BaPtCu4 (P-6m2)

BaPtCu4 was derived from SrPtCu4 (P-6m2; itself a constructed crystal) by replacing Sr by Ba.

r2SCAN: meta-GGA DFT (our DFT code), gave the structure
HSE06: hybrid DFT (our DFT code), relaxed for itself

Computing times, on virtual CPUs of a shared AMD EPYC server
Method | k-points | One run
r2SCAN (our DFT code) | 8×8×9 | 72 s on 1 CPU
SCAN (VASP) | 8×8×9 | not given
TM (VASP) | 8×8×9 | not given
HSE06 (our DFT code) | 7×7×7 | 63 s on 6 CPUs
HISS+SOC (our DFT code) | 7×7×7 | 3.9 min on 16 CPUs
One run is the wall time to compute the 6-atom cell from scratch, at fixed geometry with those k-points, plus any analysis of its bands, orbitals and charges, which differs between methods.

The plasma energy is the unscreened one, from the bands' slopes on the Fermi surface, which was sampled on a fine grid of its own, and not on the k-mesh. It is not the plasmon's energy, which is shifted by transitions between bands. Among metals that have been measured, Drude fits to optical data mostly come within 10% of such values for simple and noble metals. They are up to about 40% lower for transition metals and their compounds, and lower still for strongly correlated ones. The mean over directions is a root mean square. Spin-orbit coupling can matter with Pt: in tests on metals with 5d elements, it lowered the plasma energy by 5% typically and 17% at most. The resistivity is only the part that phonons cause in a perfect, ordered crystal, by the Boltzmann equation with harmonic phonons and no thermal expansion. In tests, half of 74 compounds measured 1.1 to 2 times r2SCAN's value, or 1.2 to 2.1 times PBEsol's, in part from their defects. A quarter measured more, carbides often several times as much, and a few about a third less than was computed. Spin-orbit coupling is left out, and can matter with Pt: in tests with Ta, W, Re, Ir and Pt, leaving it out put the resistivity 4 to 36% low. The mean over directions is the inverse of the mean conductivity, and is near a polycrystal's value. HSE06 tends to make a metal's bands too wide and its moments too large, so a GGA is often nearer to measurement.

Hexagonal, P-6m2 (No. 187), with a = 5.411 Å, c = 4.065 Å
Cu 1e (2/3, 1/3, 0), 3k (0.5058, 0.0116, 1/2)
Ba 1a (0, 0, 0)
Pt 1c (1/3, 2/3, 0)

At 0 K, r2SCAN finds no imaginary vibration in a supercell of 72 atoms.

Property | r2SCAN | HSE06
Formation energy (eV/atom) | −0.176 | −0.209
Volume per atom (Å³) | 17.18 | 17.72
Resistivity from phonons at 300 K (mean over directions), in μΩ cm | 20.5 | n/a
Drude plasma energy (mean over directions), in eV | 3.82 | n/a

It has no band gap in r2SCAN. It has none in HSE06 or HISS+SOC either.